Relaxed structures from a DFT study of the gas-phase abstraction Ni(EtCp)2 + H → Ni(cyclo[C(CH2CH2)CHCHCHCH])(EtCp) + H2

They can include metastable forms and fragments. Learned potentials proposed many of the starting structures.

A free molecule (14 C, 17 H and 1 Ni atoms, doublet), relaxed in ωB97X-D3(BJ):
32
pbc="F F F"
Ni -0.671 0.221 -0.307
C -0.708 1.748 0.874
H -1.631 2.31 0.672
H 0.177 2.376 0.71
C -0.722 0.943 2.168
H -1.441 1.295 2.927
H 0.273 0.908 2.636
C -1.078 -0.414 1.599
C -2.266 -0.622 0.798
H -3.112 0.066 0.741
C -2.312 -2.019 0.481
H -3.1 -2.507 -0.096
C -1.171 -2.636 1.003
H -0.898 -3.685 0.876
C -0.39 -1.66 1.663
H 0.58 -1.814 2.14
C 2.914 0.516 0.335
H 2.171 0.478 1.147
H 3.215 -0.519 0.113
H 3.804 1.05 0.704
C 2.332 1.205 -0.899
H 3.092 1.237 -1.7
H 2.098 2.257 -0.668
C 1.091 0.544 -1.436
C -0.031 1.223 -2.038
H -0.129 2.304 -2.139
C -0.973 0.252 -2.461
H -1.94 0.45 -2.922
C -0.461 -1.028 -2.093
H -0.972 -1.98 -2.221
C 0.818 -0.851 -1.506
H 1.441 -1.647 -1.1

The reactants' complex (14 C, 19 H and 1 Ni atoms, doublet), relaxed in ωB97X-D3(BJ):
34
pbc="F F F"
Ni 0.214 1.212 -0.181
C 1.206 -2.654 -0.443
H 0.868 -3.699 -0.515
H 0.864 -2.248 0.52
H 2.308 -2.662 -0.432
C 0.667 -1.825 -1.606
H 1.048 -2.233 -2.559
H -0.43 -1.91 -1.657
C 1.026 -0.366 -1.542
C 2.034 0.239 -0.745
H 2.685 -0.268 -0.034
C 2.051 1.645 -1.036
H 2.732 2.377 -0.604
C 1.061 1.9 -2.033
H 0.817 2.872 -2.459
C 0.417 0.669 -2.315
H -0.42 0.527 -2.999
C 0.304 -0.432 2.925
H 1.203 -0.195 2.333
H 0.572 -0.39 3.993
H 0.017 -1.471 2.697
C -0.827 0.542 2.597
H -0.519 1.567 2.858
H -1.702 0.311 3.23
C -1.263 0.519 1.148
C -1.756 -0.638 0.46
H -1.588 -1.67 0.774
C -2.485 -0.232 -0.674
H -2.937 -0.897 -1.412
C -2.455 1.168 -0.742
H -2.895 1.787 -1.527
C -1.701 1.665 0.377
H -1.75 2.686 0.758
H 0.637 2.105 0.849

The reactants' complex (14 C, 19 H and 1 Ni atoms, doublet), relaxed in ωB97X-D3(BJ):
34
pbc="F F F"
Ni 0.2 1.239 0.058
C 1.607 -2.683 -2.041
H 1.382 -3.758 -1.958
H 1.447 -2.38 -3.088
H 2.675 -2.539 -1.813
C 0.728 -1.86 -1.093
H 0.884 -2.19 -0.053
H -0.335 -2.034 -1.32
C 1.012 -0.387 -1.193
C 0.329 0.549 -2.027
H -0.533 0.316 -2.651
C 0.943 1.823 -1.895
H 0.637 2.742 -2.394
C 1.978 1.701 -0.926
H 2.639 2.497 -0.587
C 2.026 0.326 -0.5
H 2.725 -0.094 0.223
C 0.192 -0.706 2.939
H 1.103 -0.457 2.373
H 0.466 -0.828 4
H -0.171 -1.681 2.576
C -0.865 0.383 2.758
H -0.474 1.344 3.127
H -1.746 0.146 3.382
C -1.324 0.556 1.326
C -1.663 1.808 0.679
H -1.616 2.786 1.159
C -2.475 1.494 -0.466
H -2.863 2.225 -1.179
C -2.639 0.103 -0.53
H -3.16 -0.442 -1.32
C -1.937 -0.477 0.541
H -1.861 -1.546 0.751
H 0.691 2.027 1.142
